Relaxed surfaces of Si (P42/ncm)

Miller indices refer to the conventional cell with roughly a = 5.2 Å, c = 9.2 Å. A slab's termination, or an adsorbate's site, needn't be the most stable one. Unless it was free, the lattice is the bulk crystal's, which may come from another functional.

A (313) slab (Si84), relaxed in r2SCAN:
84
Lattice="10.6031 0 0 -2.553 16.2536 0 0 0 23.9449" pbc="T T F"
Si -1.106 12.669 7.423
Si 5.256 14.085 7.438
Si 5.147 5.213 7.559
Si 7.892 1.381 7.679
Si 1.019 4.791 7.762
Si 0.469 11.033 7.906
Si 3.171 4.072 7.996
Si 7.17 9.525 8.06
Si 6.662 15.821 8.069
Si 4.051 7.112 8.207
Si 0.203 8.724 8.451
Si 4.031 15.832 8.531
Si 1.745 6.884 8.623
Si -0.176 14.637 8.56
Si 1.658 16.15 8.554
Si 7.841 11.649 8.845
Si 8.601 8.053 8.903
Si 5.064 9.053 8.926
Si 3.509 2.13 9.264
Si 6.656 4.467 9.325
Si 5.766 12.723 9.287
Si -1.977 15.923 9.396
Si 8.333 2.765 9.523
Si -0.013 3.628 9.609
Si 1.927 11.762 9.563
Si 4.146 11.034 9.858
Si 1.372 1.784 10.154
Si 7.578 6.405 10.302
Si 0.353 10.127 10.369
Si 0.978 13.798 10.489
Si 4.824 3.729 10.626
Si 5.591 7.559 10.733
Si -1.704 11.127 10.865
Si 4.349 15.754 10.878
Si 1.868 6.667 10.993
Si 5.872 13.98 11.28
Si 8.054 14.812 11.405
Si 0.229 5.036 11.48
Si 4.063 5.884 11.457
Si 7.655 1.61 11.63
Si -0.947 13.145 11.757
Si 2.288 15.198 11.88
Si 1.047 8.642 12.065
Si 4.282 10.696 12.188
Si 8.836 5.977 12.315
Si 1.825 1.703 12.488
Si 5.66 2.551 12.465
Si 5.884 9.029 12.54
Si 8.067 9.86 12.665
Si 4.02 0.92 12.952
Si -1.014 8.086 13.067
Si 5.039 12.714 13.08
Si 0.298 0.028 13.212
Si 1.064 3.858 13.319
Si 2.357 10.042 13.456
Si 8.913 1.182 13.643
Si 2.982 13.713 13.575
Si 4.516 5.802 13.791
Si -0.811 12.806 14.087
Si 5.901 3.959 14.335
Si 8.158 4.822 14.422
Si 1.408 12.078 14.382
Si 5.312 7.917 14.549
Si 9.835 3.12 14.62
Si 2.379 5.456 14.681
Si 8.172 11.117 14.658
Si -1.729 14.788 15.019
Si 5.337 15.787 15.042
Si 6.097 12.192 15.1
Si 4.143 0.703 15.322
Si 1.678 7.69 15.39
Si -0.695 8.008 15.414
Si 3.511 9.203 15.385
Si 3.132 15.116 15.494
Si 1.837 0.474 15.738
Si 2.717 3.514 15.949
Si 7.277 8.02 15.876
Si 6.768 14.315 15.885
Si 2.867 12.807 16.039
Si 4.869 2.796 16.183
Si 8.599 6.205 16.265
Si 0.741 2.374 16.386
Si 8.683 9.755 16.507
Si 4.441 11.172 16.522

A (112) slab (Si48), relaxed in r2SCAN:
48
Lattice="7.358 0 0 0 11.8108 0 0 0 25.2313" pbc="T T F"
Si 1.996 11.534 6.393
Si 5.362 11.534 6.393
Si 0 0.167 7.577
Si 1.138 9.743 7.584
Si 6.22 9.743 7.584
Si 3.679 0.018 8.027
Si 3.679 2.157 8.831
Si 1.102 5.211 9.327
Si 6.255 5.211 9.327
Si 0 1.497 9.521
Si 1.826 9.113 9.732
Si 5.532 9.113 9.732
Si 1.768 3.023 9.753
Si 5.59 3.023 9.753
Si 3.679 10.499 10.074
Si 2.474 6.895 10.205
Si 4.884 6.895 10.205
Si 0 9.663 11.106
Si 0 0.171 11.475
Si 2.471 2.981 12.031
Si 4.887 2.981 12.031
Si 3.679 11.257 12.312
Si 1.84 6.746 12.485
Si 5.518 6.746 12.485
Si 1.839 0.832 12.746
Si 5.519 0.832 12.746
Si 0 8.131 12.92
Si 1.208 4.597 13.2
Si 6.15 4.597 13.2
Si 3.679 7.407 13.756
Si 3.679 9.726 14.125
Si 1.205 0.683 15.026
Si 6.153 0.683 15.026
Si 0 8.89 15.157
Si 1.911 4.555 15.478
Si 5.447 4.555 15.478
Si 1.853 10.276 15.5
Si 5.505 10.276 15.5
Si 3.679 6.081 15.711
Si 2.576 2.367 15.904
Si 4.781 2.367 15.904
Si 0 5.421 16.4
Si 0 7.56 17.204
Si 2.541 9.645 17.647
Si 4.817 9.645 17.647
Si 3.679 7.411 17.655
Si 1.683 7.855 18.839
Si 5.675 7.855 18.839

A (102) slab (Si36), relaxed in r2SCAN:
36
Lattice="5.2029 0 0 0 13.9153 0 0 0 22.3559" pbc="T T F"
Si 3.063 1.188 6.802
Si 4.741 8.145 6.802
Si 3.595 3.344 7.366
Si 4.209 10.301 7.366
Si 2.144 5.087 7.517
Si 0.457 12.045 7.517
Si 4.789 0.215 8.148
Si 3.015 7.172 8.148
Si 1.43 1.657 8.5
Si 0.442 3.81 8.456
Si 1.172 8.615 8.5
Si 2.16 10.768 8.456
Si 3.876 6.675 10.29
Si 3.928 13.633 10.29
Si 4.722 4.492 10.532
Si 3.082 11.45 10.532
Si 2.184 1.251 10.698
Si 0.418 8.209 10.698
Si 3.019 3.235 11.658
Si 4.785 10.193 11.658
Si 2.121 6.952 11.824
Si 0.481 13.909 11.824
Si 1.275 4.769 12.066
Si 1.327 11.727 12.066
Si 4.761 0.676 13.9
Si 3.773 2.829 13.856
Si 3.043 7.634 13.9
Si 4.031 9.787 13.856
Si 0.414 4.272 14.208
Si 2.188 11.229 14.208
Si 4.746 6.357 14.839
Si 3.059 13.315 14.839
Si 1.608 1.143 14.99
Si 0.993 8.101 14.99
Si 2.139 3.299 15.554
Si 0.462 10.257 15.554

A (221) slab (Si72), relaxed in r2SCAN:
72
Lattice="7.358 0 0 3.679 18.8403 0 0 0 24.3769" pbc="T T F"
Si 3.68 5.045 7.071
Si 7.359 3.123 7.252
Si 1.782 1.842 7.713
Si 5.578 1.842 7.711
Si 2.539 8.62 7.656
Si 4.817 8.62 7.661
Si 2.031 6.346 8.1
Si 5.33 6.345 8.099
Si 3.68 3.045 8.338
Si 7.359 5.179 8.396
Si 7.358 11.929 8.522
Si 6.255 16.771 8.675
Si 8.459 16.774 8.682
Si 4.879 18.668 8.704
Si 9.839 18.668 8.704
Si 5.583 10.448 8.957
Si 9.134 10.448 8.955
Si 3.678 13.836 9.236
Si 3.679 11.576 9.766
Si 5.562 14.965 9.987
Si 9.153 14.964 9.988
Si 2.505 7.031 10.308
Si 4.856 7.031 10.307
Si 7.357 13.457 10.363
Si 3.68 2.227 10.586
Si 7.359 4.29 10.69
Si 6.174 8.934 10.671
Si 8.545 8.935 10.67
Si 1.813 0.82 10.793
Si 5.548 0.82 10.793
Si 7.359 2.071 11.578
Si 1.837 5.3 11.719
Si 5.523 5.299 11.718
Si 4.889 16.054 12.009
Si 9.827 16.053 12.01
Si 3.68 3.939 12.202
Si 3.678 11.309 12.175
Si 6.148 18.035 12.368
Si 8.568 18.035 12.367
Si 5.521 9.949 12.658
Si 9.193 9.95 12.659
Si 7.357 13.177 12.799
Si 5.545 14.428 13.584
Si 9.168 14.428 13.584
Si 6.171 6.314 13.707
Si 8.542 6.314 13.706
Si 7.357 10.959 13.686
Si 3.678 13.022 13.791
Si 7.359 1.791 14.014
Si 2.502 8.217 14.07
Si 4.853 8.217 14.069
Si 1.796 0.284 14.39
Si 5.563 0.284 14.389
Si 3.679 3.672 14.611
Si 3.68 1.412 15.141
Si 1.775 4.8 15.42
Si 5.582 4.801 15.422
Si 6.158 15.421 15.673
Si 8.556 15.421 15.673
Si 4.781 17.318 15.702
Si 9.936 17.315 15.695
Si 7.357 3.32 15.855
Si 7.356 10.069 15.981
Si 3.678 12.203 16.039
Si 2.028 8.903 16.278
Si 5.327 8.902 16.277
Si 2.541 6.628 16.716
Si 4.819 6.628 16.721
Si 5.576 13.406 16.664
Si 9.138 13.406 16.666
Si 7.357 12.125 17.125
Si 3.678 10.203 17.306

A (001) slab (Si24), relaxed in r2SCAN:
24
Lattice="5.2029 0 0 0 5.2029 0 0 0 30.2086" pbc="T T F"
Si 2.952 4.841 6.637
Si 4.47 3.324 7.388
Si 3.881 1.202 8.163
Si 1.389 3.913 8.163
Si 0.473 0.427 9.493
Si 2.164 2.118 9.493
Si 3.085 3.011 11.474
Si 4.783 4.709 11.474
Si 3.934 1.258 12.788
Si 1.332 3.86 12.788
Si 2.184 0.407 14.105
Si 0.482 2.109 14.103
Si 4.785 3.008 16.093
Si 3.084 4.71 16.095
Si 3.934 1.259 17.409
Si 1.332 3.86 17.409
Si 0.483 0.409 18.724
Si 2.181 2.107 18.724
Si 3.074 3.028 20.704
Si 4.765 4.72 20.704
Si 3.991 1.311 22.034
Si 1.28 3.803 22.034
Si 1.868 0.722 22.809
Si 0.351 2.24 23.56

A (111) slab (Si36), relaxed in r2SCAN:
36
Lattice="7.358 0 0 3.679 9.9444 0 0 0 22.4741" pbc="T T F"
Si 7.358 2.319 6.909
Si 3.679 4.147 7.337
Si 1.714 0.946 7.47
Si 5.644 0.946 7.47
Si 6.264 6.95 7.805
Si 8.452 6.95 7.805
Si 4.866 8.754 8.104
Si 9.85 8.754 8.104
Si 3.679 1.972 8.181
Si 1.936 4.984 8.68
Si 5.422 4.984 8.68
Si 7.358 3.665 8.836
Si 3.679 0.867 10.301
Si 5.492 9.369 10.336
Si 9.224 9.369 10.336
Si 2.481 5.613 10.903
Si 4.877 5.613 10.903
Si 7.358 2.728 11.039
Si 7.358 0.412 11.435
Si 6.16 7.47 11.571
Si 8.556 7.47 11.571
Si 1.813 3.715 12.138
Si 5.545 3.715 12.138
Si 3.679 2.272 12.173
Si 3.679 9.419 13.638
Si 5.615 8.099 13.794
Si 9.101 8.099 13.794
Si 3.679 1.167 14.293
Si 6.171 4.33 14.37
Si 8.545 4.33 14.37
Si 2.585 6.134 14.669
Si 4.773 6.134 14.669
Si 1.714 2.193 15.005
Si 5.644 2.193 15.005
Si 7.358 8.937 15.137
Si 7.358 0.82 15.565

A (210) slab (Si60), relaxed in r2SCAN:
60
Lattice="9.2388 0 0 0 11.634 0 0 0 24.9515" pbc="T T F"
Si 5.559 7.466 6.942
Si 2.806 4.769 7.158
Si 8.447 0.35 7.569
Si 6.42 5.477 7.648
Si 4.806 3.905 7.93
Si 9.067 9.783 7.857
Si 3.626 6.74 8.245
Si 2.011 8.699 8.217
Si 7.053 8.64 8.364
Si 0.772 1.732 8.497
Si 1.109 4.023 8.707
Si 3.443 10.364 8.915
Si 8.3 5.227 9.073
Si 6.963 0.551 9.431
Si 5.602 2.474 9.6
Si 5.685 10.176 9.556
Si 2.375 0.618 9.722
Si 8.277 7.46 9.973
Si 0.994 8.761 10.381
Si 3.611 6.075 10.594
Si 6.993 4.044 10.655
Si 2.335 4.092 10.739
Si 3.686 2.141 10.919
Si 0.944 11.043 11.16
Si 8.188 0.622 11.479
Si 5.614 5.605 11.763
Si 2.343 7.539 11.901
Si 6.944 7.526 11.882
Si 5.641 9.487 11.88
Si 8.243 2.885 12.274
Si 0.996 4.095 12.677
Si 3.598 9.127 13.071
Si 2.294 11.088 13.069
Si 6.896 11.075 13.051
Si 3.624 1.376 13.188
Si 1.051 6.358 13.472
Si 8.295 7.571 13.792
Si 5.553 4.839 14.032
Si 6.904 2.888 14.212
Si 2.246 2.936 14.297
Si 5.628 0.905 14.358
Si 8.245 9.853 14.57
Si 0.962 11.155 14.979
Si 6.863 6.362 15.23
Si 3.637 4.507 15.351
Si 3.553 8.438 15.396
Si 2.276 6.43 15.521
Si 0.939 1.753 15.878
Si 5.796 8.251 16.036
Si 8.129 2.958 16.244
Si 8.467 5.248 16.454
Si 2.186 9.974 16.587
Si 5.613 0.24 16.707
Si 7.227 9.915 16.735
Si 4.433 3.075 17.022
Si 0.172 8.831 17.095
Si 2.819 1.504 17.303
Si 0.791 6.63 17.383
Si 6.433 2.211 17.793
Si 3.68 11.148 18.01

A (210) slab (Si60), relaxed in r2SCAN:
60
Lattice="9.2388 0 0 0 11.634 0 0 0 24.9515" pbc="T T F"
Si 5.549 7.456 6.954
Si 2.805 4.764 7.177
Si 8.45 0.335 7.584
Si 6.426 5.469 7.645
Si 4.814 3.896 7.93
Si 9.073 9.762 7.853
Si 2.017 8.703 8.244
Si 3.607 6.748 8.252
Si 7.044 8.632 8.368
Si 0.797 1.717 8.486
Si 1.104 4.012 8.72
Si 3.483 10.4 8.817
Si 8.303 5.232 9.075
Si 6.964 0.542 9.44
Si 5.61 2.469 9.602
Si 5.686 10.171 9.558
Si 2.409 0.606 9.708
Si 8.268 7.462 9.983
Si 0.975 8.768 10.385
Si 3.604 6.078 10.595
Si 6.992 4.049 10.653
Si 2.336 4.089 10.746
Si 3.694 2.143 10.92
Si 0.951 11.052 11.153
Si 8.192 0.621 11.485
Si 5.607 5.603 11.764
Si 2.335 7.549 11.898
Si 6.935 7.521 11.893
Si 5.639 9.484 11.885
Si 8.245 2.886 12.27
Si 0.994 4.095 12.681
Si 3.599 9.13 13.066
Si 2.304 11.093 13.059
Si 6.904 11.066 13.053
Si 3.632 1.378 13.188
Si 1.047 6.36 13.466
Si 8.287 7.562 13.799
Si 5.544 4.838 14.031
Si 6.903 2.892 14.206
Si 2.247 2.931 14.298
Si 5.635 0.902 14.356
Si 8.264 9.847 14.567
Si 0.971 11.153 14.968
Si 6.83 6.374 15.244
Si 3.629 4.512 15.35
Si 3.553 8.443 15.394
Si 2.275 6.438 15.511
Si 0.936 1.748 15.877
Si 5.756 8.215 16.135
Si 8.134 2.968 16.232
Si 8.441 5.263 16.465
Si 2.195 9.982 16.583
Si 5.632 0.232 16.699
Si 7.222 9.911 16.707
Si 4.425 3.084 17.022
Si 0.166 8.852 17.099
Si 2.813 1.512 17.307
Si 0.788 6.645 17.368
Si 6.433 2.216 17.774
Si 3.69 11.158 17.997

A (214) slab (Si84), relaxed in r2SCAN:
84
Lattice="11.634 0 0 4.6536 13.1141 0 0 0 25.1386" pbc="T T F"
Si 0.765 1.118 6.631
Si 10.755 2.628 7.447
Si 6.758 0.163 7.495
Si 8.68 1.56 7.47
Si 7.727 10.599 7.674
Si 10.548 0.211 7.766
Si 4.342 7.554 7.914
Si 11.694 11.04 8.02
Si 7.816 6.754 8.096
Si 6.481 8.626 8.171
Si 4.418 5.041 8.43
Si 3.829 2.728 8.555
Si 1.965 1.225 8.71
Si 9.813 7.491 8.69
Si 9.75 9.838 8.695
Si 6.694 4.948 9.052
Si 5.7 1.485 9.228
Si 7.581 2.805 9.155
Si 7.162 12.085 9.464
Si 10.939 3.7 9.565
Si 14.504 8.387 9.554
Si 13.334 10.483 9.604
Si 14.916 12.206 9.77
Si 11.11 6.04 9.988
Si 5.14 8.826 10.213
Si 1.323 2.794 10.413
Si 3.026 4.553 10.396
Si 5.239 11.188 10.544
Si 13.385 6.576 10.582
Si 9.143 2.832 10.863
Si 9.88 9.986 11.086
Si 8.638 11.978 11.304
Si 5.506 0.625 11.375
Si 9.45 0.579 11.406
Si 6.504 5.364 11.365
Si 12.183 10.474 11.705
Si 6.464 7.678 11.795
Si 9.909 6.24 12.043
Si 4.515 4.453 12.202
Si 8.734 8.272 12.239
Si 12.131 12.782 12.236
Si 8.39 4.464 12.427
Si 0.917 2.238 12.711
Si 4.792 2.249 12.937
Si 13.464 7.034 12.903
Si 5.227 11.544 12.899
Si 11.032 0.462 13.095
Si 7.497 12.139 13.343
Si 13.412 9.342 13.434
Si 11.491 6.123 13.733
Si 2.803 1.338 13.774
Si 3.801 6.077 13.763
Si 5.323 7.839 13.834
Si 4.08 9.83 14.052
Si 11.798 3.87 14.275
Si 7.556 0.126 14.556
Si 8.722 8.628 14.595
Si 6.281 2.149 14.743
Si 7.984 3.908 14.725
Si 8.82 10.99 14.925
Si 9.831 0.662 15.15
Si 10.679 7.61 15.368
Si 12.261 9.333 15.534
Si 10.002 3.002 15.573
Si 11.091 11.429 15.585
Si 6.799 7.731 15.674
Si 3.607 5.217 15.91
Si 1.726 3.897 15.984
Si 2.613 1.754 16.087
Si 7.342 5.477 16.429
Si 4.211 9.978 16.443
Si 15.781 12.325 16.449
Si 5.478 3.974 16.583
Si 4.889 1.661 16.709
Si 7.48 11.19 16.967
Si 6.145 13.062 17.043
Si 13.901 8.776 17.118
Si 9.619 12.262 17.224
Si 10.393 6.491 17.372
Si 6.233 9.217 17.464
Si 2.549 6.539 17.643
Si 10.186 4.074 17.692
Si 12.261 5.142 17.669
Si 8.542 5.584 18.508
